Relaxed surfaces of Bi2WO6 (C2/m)

Miller indices refer to the conventional cell with roughly a = 16.2 Å, b = 3.8 Å, c = 8.2 Å, beta = 102.2°. A slab's termination, or an adsorbate's site, needn't be the most stable one. Unless it was free, the lattice is the bulk crystal's, which may come from another functional.

A (40-1) slab (12 Bi, 36 O and 6 W atoms), relaxed in r2SCAN with the first 22 atoms held:
54
Lattice="3.8105 0 0 1.9052 16.7959 0 0 0 27.3347" pbc="T T F"
O 1.905 16.518 11.22
Bi 3.81 2.071 11.27
O 1.905 8.808 12.178
Bi 3.81 12.474 12.171
O 3.81 14.823 12.222
O 1.905 3.211 12.493
W 1.905 5.132 12.928
O 3.81 5.009 13.044
O 1.905 0.689 13.294
Bi 1.905 15.534 13.288
O 1.905 13.101 13.424
O 3.81 10.968 13.911
O 1.905 6.584 14.041
Bi 3.81 8.534 14.047
O 3.81 2.263 14.291
W 1.905 2.14 14.407
O 1.905 4.062 14.841
O 1.905 9.245 15.113
Bi 1.905 11.594 15.163
O 3.81 15.261 15.157
Bi 3.81 5.202 16.065
O 3.81 7.551 16.115
O 1.905 13.079 7.399
Bi 1.858 3.187 8.39
O 1.859 5.311 8.367
O 1.881 10.607 8.74
W 1.934 12.412 8.963
O 3.807 12.518 9.343
O 3.77 3.54 9.442
O 1.91 7.98 9.447
Bi 3.262 6.338 9.498
O 1.89 1.712 10.013
O 1.89 14.041 10.161
Bi 4.001 15.483 10.195
W 1.737 9.518 10.537
O 3.762 9.562 10.454
O 1.907 11.342 11.129
O 1.968 5.76 11.251
O 1.843 1.513 16.083
O 3.808 12.727 16.206
W 3.979 14.551 16.798
O 1.954 14.507 16.881
Bi 1.714 8.586 17.14
O 3.825 10.027 17.173
O 1.92 5.561 17.322
Bi 0.548 0.935 17.836
O 3.851 3.733 17.892
O 3.806 16.089 17.888
O 1.908 11.55 17.992
W 3.782 11.656 18.371
O 3.835 13.462 18.595
Bi 1.953 4.085 18.945
O 1.951 1.962 18.968
O 3.811 10.989 19.936

A (20-1) slab (12 Bi, 36 O and 6 W atoms), relaxed in r2SCAN with the first 22 atoms held:
54
Lattice="3.8105 0 0 1.9052 10.2883 0 0 0 33.4928" pbc="T T F"
O 1.905 6.039 12.94
O 1.905 1.594 13.411
O 3.81 8.694 13.726
O 3.81 4.249 14.197
Bi 1.905 5.303 15.12
Bi 3.81 2.048 15.244
W 3.81 8.764 15.496
O 1.905 8.694 15.65
O 3.81 6.821 15.821
O 1.905 0.24 15.977
O 1.905 3.11 15.962
O 3.81 1.92 17.531
O 3.81 4.79 17.516
O 3.81 8.497 17.672
O 1.905 6.624 17.843
W 3.81 6.554 17.997
Bi 1.905 2.982 18.249
Bi 1.905 10.015 18.373
O 1.905 0.781 19.296
O 3.81 6.624 19.767
O 3.81 3.436 20.082
O 1.905 9.279 20.553
O 1.905 3.75 7.334
O 3.81 9.371 8.095
Bi 1.905 10.278 8.842
W 1.905 3.769 9.037
Bi 3.81 7.164 9.01
O 3.81 3.838 9.351
O 1.905 1.925 9.496
O 1.905 5.624 9.519
O 1.905 8.303 9.687
O 3.81 10.119 11.102
O 3.81 7.162 11.187
O 1.905 3.549 11.441
O 3.81 1.677 11.496
W 1.905 1.575 11.632
Bi 3.81 4.852 11.988
Bi 1.905 8.127 12.013
Bi 1.905 0.178 21.505
Bi 1.905 7.191 21.48
W 3.81 3.454 21.861
O 1.905 3.352 21.997
O 3.81 1.481 22.052
O 3.81 8.156 22.306
O 3.81 5.199 22.391
O 1.905 7.015 23.806
O 3.81 3.104 23.996
O 1.905 9.694 23.974
O 1.905 1.192 24.142
W 3.81 1.261 24.456
Bi 3.81 8.154 24.483
Bi 1.905 5.04 24.651
O 3.81 5.947 25.398
O 3.81 1.28 26.159

A (20-1) slab (12 Bi, 36 O and 6 W atoms), relaxed in r2SCAN with the first 24 atoms held:
54
Lattice="3.8105 0 0 1.9052 10.2883 0 0 0 32.2678" pbc="T T F"
O 1.905 1.791 12.03
O 1.905 5.499 12.186
O 1.905 8.368 12.172
O 3.81 7.179 13.74
O 3.81 10.048 13.726
O 1.905 3.468 13.881
O 3.81 1.594 14.052
W 1.905 1.524 14.207
Bi 1.905 8.24 14.458
Bi 3.81 4.985 14.583
O 1.905 6.039 15.505
O 1.905 1.594 15.977
O 3.81 8.694 16.291
O 3.81 4.249 16.763
Bi 1.905 5.303 17.685
Bi 3.81 2.048 17.809
W 3.81 8.764 18.061
O 1.905 8.694 18.215
O 3.81 6.821 18.386
O 1.905 0.24 18.542
O 1.905 3.11 18.528
O 3.81 1.92 20.096
O 3.81 4.79 20.082
O 3.81 8.497 20.237
O 1.989 7.822 6.929
O 1.913 4.738 7.264
O 2.005 1.843 7.516
W 2.058 6.478 8.018
Bi 4.403 3.252 8.087
O 3.876 6.22 8.205
Bi 3.89 10.129 8.255
O 3.885 0.581 9.122
O 1.913 7.159 9.697
O 1.837 3.696 9.934
O 3.846 9.481 10.48
Bi 0.052 0.174 11.362
Bi 3.867 7.302 11.383
W 2.011 3.729 11.738
O 3.823 3.672 11.845
O 1.918 6.616 20.422
W 3.916 6.559 20.53
Bi 1.962 2.987 20.885
Bi 1.957 10.114 20.905
O 1.941 0.808 21.788
O 3.742 6.592 22.334
O 3.818 3.13 22.571
O 1.98 9.707 23.146
Bi 1.985 0.16 24.012
O 1.971 4.068 24.062
W 3.963 3.811 24.25
Bi 2.497 7.036 24.181
O 3.91 8.446 24.751
O 3.818 5.55 25.004
O 3.894 2.467 25.339

A (101) slab (24 Bi, 72 O and 12 W atoms), relaxed in r2SCAN with the first 36 atoms held:
108
Lattice="3.8105 0 0 0 19.6626 0 0 0 33.9835" pbc="T T F"
O 0 19.544 14.021
O 0 3.232 14.307
O 1.905 6.217 14.253
O 1.905 12.84 14.561
O 0 8.13 14.937
W 1.905 8.262 15.043
Bi 1.905 2.08 15.104
Bi 1.905 15.026 15.243
O 0 16.914 15.25
O 1.905 9.996 15.408
Bi 0 11.884 15.415
Bi 0 5.167 15.554
W 0 18.647 15.615
O 1.905 18.78 15.72
O 0 14.07 16.097
O 0 1.03 16.405
O 1.905 4.015 16.351
O 1.905 7.365 16.637
O 1.905 12.153 17.347
O 1.905 15.503 17.633
O 0 18.488 17.579
O 0 5.448 17.886
O 1.905 0.738 18.263
W 0 0.871 18.369
Bi 0 14.351 18.43
Bi 0 7.634 18.569
O 1.905 9.522 18.576
O 0 2.604 18.733
Bi 1.905 4.492 18.741
W 1.905 11.256 18.94
Bi 1.905 17.438 18.879
O 0 11.388 19.046
O 1.905 6.679 19.423
O 1.905 13.301 19.73
O 0 16.286 19.676
O 0 19.636 19.962
O 1.818 2.647 7.31
O 0.111 14.996 7.456
O 3.682 18.099 7.795
O 1.846 8.269 7.911
O 1.92 5.417 8.311
O 0.002 12.216 8.273
Bi 1.455 16.816 8.276
W 1.769 3.62 8.721
Bi 1.822 10.273 8.709
Bi 3.303 7.092 8.805
W 3.741 13.877 8.86
Bi 3.636 0.223 8.978
O 1.924 14.012 9.049
O 3.767 3.793 9.086
O 3.739 9.438 9.529
O 1.758 18.879 9.676
O 0.101 15.964 9.814
O 1.942 2.402 10.139
O 2.022 7.286 10.684
O 0.041 13.644 10.829
O 1.859 10.699 11.038
O 3.728 0.492 11.221
O 1.937 15.511 11.64
W 3.74 15.666 11.724
Bi 3.615 2.712 11.832
Bi 3.722 9.579 11.821
O 1.943 4.687 11.872
Bi 1.751 12.684 12.234
O 0.029 17.359 12.202
Bi 1.74 19.265 12.152
W 1.804 6.398 12.303
O 0.003 6.529 12.387
O 1.862 1.746 12.799
O 0.005 11.481 13.037
O 1.902 8.413 13.08
O 0.128 14.681 13.269
O 0.128 4.838 20.715
O 0.005 8.037 20.946
O 1.902 11.105 20.904
O 1.862 17.772 21.185
O 0.003 12.989 21.596
Bi 1.751 6.834 21.749
W 1.804 13.12 21.68
Bi 1.74 0.253 21.831
O 0.029 2.159 21.782
O 1.943 14.831 22.112
Bi 3.722 9.939 22.163
Bi 3.615 16.806 22.151
W 3.74 3.852 22.26
O 1.937 4.007 22.343
O 3.728 19.026 22.762
O 1.859 8.819 22.946
O 0.041 5.874 23.155
O 2.022 12.232 23.299
O 1.942 17.116 23.844
O 0.101 3.555 24.17
O 1.758 0.639 24.308
O 3.739 10.08 24.454
O 1.924 5.506 24.934
O 3.767 15.725 24.898
Bi 3.636 19.295 25.006
W 3.741 5.641 25.123
Bi 3.303 12.426 25.179
Bi 1.822 9.245 25.274
W 1.769 15.898 25.263
Bi 1.455 2.702 25.707
O 0.002 7.302 25.711
O 1.92 14.101 25.672
O 1.846 11.249 26.073
O 3.682 1.419 26.188
O 0.111 4.522 26.528
O 1.818 16.871 26.674

A (20-1) slab (8 Bi, 24 O and 4 W atoms), relaxed in r2SCAN+rVV10:
36
Lattice="3.8082 0 0 1.9041 10.2355 0 0 0 27.0751" pbc="T T F"
O 1.904 3.879 7.353
O 3.808 9.4 8.078
Bi 3.808 0.071 8.82
Bi 3.808 7.237 9.039
W 1.904 3.853 9.057
O 3.808 3.879 9.375
O 1.904 1.988 9.491
O 1.904 5.667 9.593
O 1.904 8.348 9.678
O 3.808 10.122 11.027
O 3.808 7.224 11.204
O 1.904 3.597 11.447
O 3.808 1.727 11.482
W 1.904 1.614 11.574
Bi 3.808 4.891 11.974
Bi 1.904 8.176 12.068
O 1.904 6.127 12.988
O 1.904 1.563 13.368
O 3.808 8.672 13.707
O 3.808 4.109 14.087
Bi 3.808 2.06 15.008
Bi 1.904 5.345 15.101
W 3.808 8.621 15.501
O 3.808 6.638 15.629
O 1.904 8.508 15.593
O 1.904 3.011 15.871
O 1.904 0.114 16.048
O 3.808 1.887 17.397
O 3.808 4.569 17.482
O 3.808 8.248 17.584
O 1.904 6.357 17.7
Bi 1.904 2.999 18.036
W 3.808 6.383 18.019
Bi 1.904 10.164 18.255
O 1.904 0.836 18.997
O 3.808 6.357 19.722

A (20-1) slab (8 Bi, 24 O and 4 W atoms), relaxed in r2SCAN+rVV10:
36
Lattice="3.8082 0 0 1.9041 10.2355 0 0 0 25.9034" pbc="T T F"
O 1.925 7.749 6.91
O 1.833 4.694 7.259
O 1.931 1.801 7.483
W 1.987 6.422 8.019
Bi 4.304 3.197 8.063
O 3.803 6.157 8.235
Bi 3.83 10.042 8.219
O 3.826 0.549 9.084
O 1.839 7.15 9.682
O 1.725 3.614 9.892
O 3.786 9.438 10.457
Bi 3.825 0.147 11.325
Bi 3.872 7.263 11.354
W 1.909 3.71 11.703
O 3.707 3.64 11.765
O 1.785 1.787 12.063
O 1.742 5.459 12.141
O 1.866 8.33 12.159
O 3.77 7.167 13.691
O 3.646 10.038 13.708
O 1.785 3.474 13.786
W 1.909 1.551 14.146
O 3.707 1.621 14.084
Bi 3.825 5.114 14.524
Bi 1.968 8.234 14.495
O 1.882 6.059 15.392
O 1.725 1.647 15.957
O 3.743 8.347 16.167
O 3.826 4.712 16.765
Bi 1.926 5.454 17.63
O 1.899 9.339 17.614
Bi 0.496 2.064 17.787
W 3.891 9.074 17.83
O 1.931 3.46 18.366
O 1.833 0.567 18.59
O 3.829 7.747 18.939

A (101) slab (16 Bi, 48 O and 8 W atoms), relaxed in r2SCAN+rVV10 with the first 30 atoms held:
72
Lattice="3.8082 0 0 0 19.5079 0 0 0 27.2716" pbc="T T F"
O 0 0.567 11.223
O 1.904 15.41 11.597
Bi 0 9.403 11.746
W 0 15.543 11.702
Bi 0 2.756 11.885
O 1.904 4.613 11.868
O 0 17.27 12.093
Bi 1.904 19.127 12.076
Bi 1.904 12.48 12.215
W 1.904 6.34 12.259
O 0 6.473 12.364
O 1.904 1.808 12.738
O 0 11.325 13.008
O 1.904 8.382 13.059
O 0 14.619 13.281
O 0 19.444 13.991
O 1.904 6.172 14.212
O 0 3.229 14.263
O 1.904 12.747 14.533
O 0 8.082 14.907
W 1.904 8.215 15.012
Bi 1.904 2.075 15.057
Bi 1.904 14.935 15.196
O 0 16.793 15.179
O 1.904 9.942 15.403
Bi 0 11.799 15.386
Bi 0 5.152 15.525
W 0 18.52 15.57
O 1.904 18.652 15.675
O 0 13.988 16.049
O 1.813 2.568 7.286
O 0.101 14.851 7.441
O 1.87 8.184 7.841
O 3.719 17.986 7.82
O 1.89 5.388 8.275
O 3.792 12.078 8.306
Bi 1.455 16.664 8.287
W 1.761 3.57 8.681
Bi 3.324 6.999 8.73
Bi 1.852 10.184 8.659
W 3.709 13.756 8.865
Bi 3.705 0.281 8.98
O 3.748 3.776 9.017
O 1.894 13.88 9.048
O 3.763 9.329 9.471
O 1.825 18.777 9.708
O 0.035 15.814 9.76
O 1.912 2.39 10.101
O 1.992 7.239 10.65
O 0.013 13.532 10.834
O 1.889 10.548 10.997
O 1.889 4.007 16.274
O 0.013 1.023 16.437
O 1.992 7.316 16.621
O 1.912 12.165 17.171
O 0.035 18.248 17.511
O 1.825 15.286 17.564
O 3.763 5.226 17.801
O 1.894 0.675 18.224
O 3.748 10.779 18.255
Bi 3.705 14.273 18.292
W 3.709 0.799 18.407
Bi 3.324 7.555 18.541
Bi 1.852 4.37 18.612
W 1.761 10.985 18.591
O 3.792 2.477 18.966
O 1.89 9.167 18.997
Bi 1.455 17.399 18.985
O 1.87 6.37 19.431
O 3.719 16.076 19.452
O 0.101 19.211 19.83
O 1.813 11.986 19.986

A (001) slab (8 Bi, 24 O and 4 W atoms), relaxed in r2SCAN+rVV10:
36
Lattice="3.8082 0 0 1.9041 8.0412 0 0 0 29.6844" pbc="T T F"
Bi 1.904 5.681 7.668
O 3.808 4.559 7.794
O 3.808 7.401 8.012
O 1.904 2.31 8.355
W 1.904 0.722 9.203
O 3.808 0.722 9.342
O 1.904 5.098 9.711
Bi 3.808 3.561 9.821
O 1.904 2.183 10.828
O 3.808 7.741 10.868
Bi 1.904 6.242 11.752
O 3.808 4.857 11.911
O 3.808 1.086 12.351
W 1.904 1.161 12.492
O 3.808 7.659 13.478
O 1.904 2.544 13.597
O 1.904 5.47 13.905
Bi 3.808 4.255 14.218
Bi 1.904 7.177 15.467
O 3.808 5.962 15.78
O 1.904 0.847 16.087
O 1.904 3.773 16.206
W 1.904 2.23 17.193
O 3.808 2.305 17.333
O 1.904 6.575 17.773
Bi 3.808 5.191 17.933
O 1.904 3.691 18.816
O 1.904 1.209 18.857
Bi 1.904 7.871 19.863
O 3.808 6.335 19.973
O 3.808 2.67 20.342
W 1.904 2.669 20.482
O 1.904 1.082 21.329
O 1.904 4.031 21.672
O 1.904 6.873 21.891
Bi 3.808 5.751 22.016

A (40-1) slab (12 Bi, 36 O and 6 W atoms), relaxed in r2SCAN+rVV10 with the first 22 atoms held:
54
Lattice="3.8082 0 0 1.9041 16.7218 0 0 0 27.2367" pbc="T T F"
Bi 3.808 2.053 11.246
O 1.904 16.442 11.181
O 1.904 8.736 12.143
Bi 3.808 12.433 12.129
O 3.808 14.766 12.194
O 1.904 3.208 12.443
W 1.904 5.117 12.886
O 3.808 4.994 13.002
O 1.904 0.694 13.212
Bi 1.904 15.475 13.253
O 1.904 13.054 13.384
O 3.808 10.911 13.852
O 1.904 6.549 14.025
Bi 3.808 8.489 13.984
O 3.808 2.249 14.234
W 1.904 2.126 14.351
O 1.904 4.035 14.794
O 1.904 9.199 15.043
Bi 1.904 11.532 15.108
O 3.808 15.228 15.094
Bi 3.808 5.19 15.991
O 3.808 7.523 16.056
O 1.905 13.053 7.403
Bi 1.86 3.17 8.375
O 1.865 5.29 8.353
O 1.88 10.559 8.717
W 1.934 12.363 8.959
O 3.806 12.464 9.339
O 3.771 3.531 9.428
O 1.913 7.943 9.404
Bi 3.283 6.312 9.477
O 1.891 1.687 9.989
O 1.888 13.974 10.171
Bi 3.97 15.42 10.169
O 3.758 9.511 10.431
W 1.736 9.467 10.508
O 1.907 11.286 11.107
O 1.963 5.763 11.219
O 1.845 1.48 16.018
O 3.805 12.679 16.13
W 3.977 14.498 16.729
O 1.955 14.453 16.805
Bi 1.742 8.545 17.068
O 3.825 9.991 17.066
O 1.917 5.556 17.248
Bi 0.526 0.931 17.76
O 3.846 3.712 17.809
O 3.8 16.021 17.833
O 1.906 11.501 17.898
W 3.778 11.602 18.278
O 3.832 13.405 18.519
O 1.943 1.953 18.883
Bi 1.948 4.073 18.862
O 3.807 10.911 19.834

A (20-1) slab (12 Bi, 36 O and 6 W atoms), relaxed in r2SCAN+rVV10 with the first 22 atoms held:
54
Lattice="3.8082 0 0 1.9041 10.2355 0 0 0 33.3845" pbc="T T F"
O 1.904 6.022 12.916
O 1.904 1.555 13.396
O 3.808 8.681 13.679
O 3.808 4.214 14.159
Bi 1.904 5.263 15.087
Bi 3.808 2.021 15.194
W 3.808 8.719 15.45
O 1.904 8.649 15.604
O 3.808 6.784 15.76
O 1.904 3.078 15.907
O 1.904 0.239 15.965
O 3.808 4.746 17.42
O 3.808 1.908 17.477
O 3.808 8.437 17.625
O 1.904 6.571 17.781
W 3.808 6.502 17.935
Bi 1.904 2.964 18.191
Bi 1.904 9.958 18.297
O 1.904 0.772 19.226
O 3.808 6.54 19.705
O 3.808 3.43 19.989
O 1.904 9.199 20.468
O 1.904 3.779 7.346
O 3.808 9.333 8.104
Bi 3.808 0.018 8.854
Bi 3.808 7.153 9.007
W 1.904 3.762 9.05
O 3.808 3.811 9.367
O 1.904 1.91 9.485
O 1.904 5.596 9.573
O 1.904 8.266 9.677
O 3.808 10.05 11.066
O 3.808 7.148 11.18
O 1.904 3.519 11.439
O 3.808 1.646 11.48
W 1.904 1.558 11.618
Bi 3.808 4.851 11.959
Bi 1.904 8.114 11.999
Bi 1.904 0.135 21.426
Bi 1.904 7.107 21.385
W 3.808 3.427 21.767
O 3.808 1.466 21.946
O 1.904 3.339 21.905
O 3.808 8.072 22.204
O 3.808 5.17 22.319
O 1.904 6.954 23.707
O 1.904 9.624 23.812
O 3.808 3.075 23.899
O 1.904 1.174 24.018
W 3.808 1.223 24.334
Bi 3.808 8.068 24.378
Bi 1.904 4.968 24.531
O 3.808 5.887 25.28
O 3.808 1.206 26.038

A (101) slab (24 Bi, 72 O and 12 W atoms), relaxed in r2SCAN+rVV10 with the first 36 atoms held:
108
Lattice="3.8082 0 0 0 19.5079 0 0 0 33.8925" pbc="T T F"
O 0 19.444 13.991
O 1.904 6.172 14.212
O 0 3.229 14.263
O 1.904 12.747 14.533
O 0 8.082 14.907
W 1.904 8.215 15.012
Bi 1.904 2.075 15.057
Bi 1.904 14.935 15.196
O 0 16.793 15.179
O 1.904 9.942 15.403
Bi 0 11.799 15.386
Bi 0 5.152 15.525
W 0 18.52 15.57
O 1.904 18.652 15.675
O 0 13.988 16.049
O 1.904 3.997 16.319
O 0 1.054 16.37
O 1.904 7.29 16.591
O 1.904 12.116 17.301
O 0 18.352 17.523
O 1.904 15.409 17.574
O 0 5.419 17.844
O 1.904 0.754 18.218
W 0 0.887 18.323
Bi 0 14.254 18.367
Bi 0 7.607 18.506
O 1.904 9.465 18.489
O 0 2.614 18.714
Bi 1.904 4.471 18.697
Bi 1.904 17.332 18.836
W 1.904 11.192 18.88
O 0 11.324 18.985
O 1.904 6.659 19.359
O 0 16.177 19.629
O 1.904 13.234 19.68
O 0 19.47 19.902
O 1.804 2.642 7.318
O 0.098 14.894 7.457
O 3.693 17.983 7.804
O 1.851 8.213 7.9
O 1.909 5.392 8.342
O 3.8 12.121 8.274
Bi 1.487 16.722 8.299
W 1.759 3.596 8.742
Bi 1.827 10.223 8.694
Bi 3.325 7.061 8.803
W 3.732 13.785 8.86
Bi 3.646 0.263 8.987
O 3.753 3.768 9.122
O 1.911 13.915 9.062
O 3.741 9.376 9.507
O 1.771 18.734 9.679
O 0.087 15.863 9.812
O 1.929 2.341 10.129
O 2.017 7.282 10.675
O 0.028 13.55 10.832
O 1.861 10.627 11.015
O 3.738 0.489 11.219
O 1.92 15.412 11.638
W 3.724 15.557 11.719
Bi 3.659 2.706 11.819
O 1.93 4.657 11.796
Bi 3.726 9.501 11.797
Bi 1.767 19.11 12.142
Bi 1.768 12.596 12.217
O 0.019 17.251 12.203
W 1.801 6.356 12.271
O 3.805 6.488 12.361
O 1.865 1.755 12.77
O 0.003 11.392 13.021
O 1.896 8.376 13.06
O 0.108 14.566 13.259
O 0.108 4.841 20.634
O 1.896 11.03 20.832
O 0.003 8.014 20.872
O 1.865 17.652 21.123
O 3.805 12.919 21.531
W 1.801 13.05 21.622
O 0.019 2.155 21.69
Bi 1.768 6.811 21.675
Bi 1.767 0.296 21.75
Bi 3.726 9.905 22.096
O 1.93 14.749 22.097
Bi 3.659 16.701 22.073
W 3.724 3.85 22.174
O 1.92 3.994 22.254
O 3.738 18.917 22.674
O 1.861 8.779 22.877
O 0.028 5.857 23.061
O 2.017 12.125 23.217
O 1.929 17.065 23.763
O 0.087 3.544 24.08
O 1.771 0.672 24.214
O 3.741 10.031 24.386
O 1.911 5.492 24.83
O 3.753 15.639 24.77
Bi 3.646 19.144 24.905
W 3.732 5.621 25.032
Bi 3.325 12.346 25.09
Bi 1.827 9.184 25.198
W 1.759 15.81 25.151
Bi 1.487 2.685 25.593
O 3.8 7.285 25.618
O 1.909 14.015 25.55
O 1.851 11.193 25.992
O 3.693 1.424 26.088
O 0.098 4.512 26.436
O 1.804 16.764 26.575
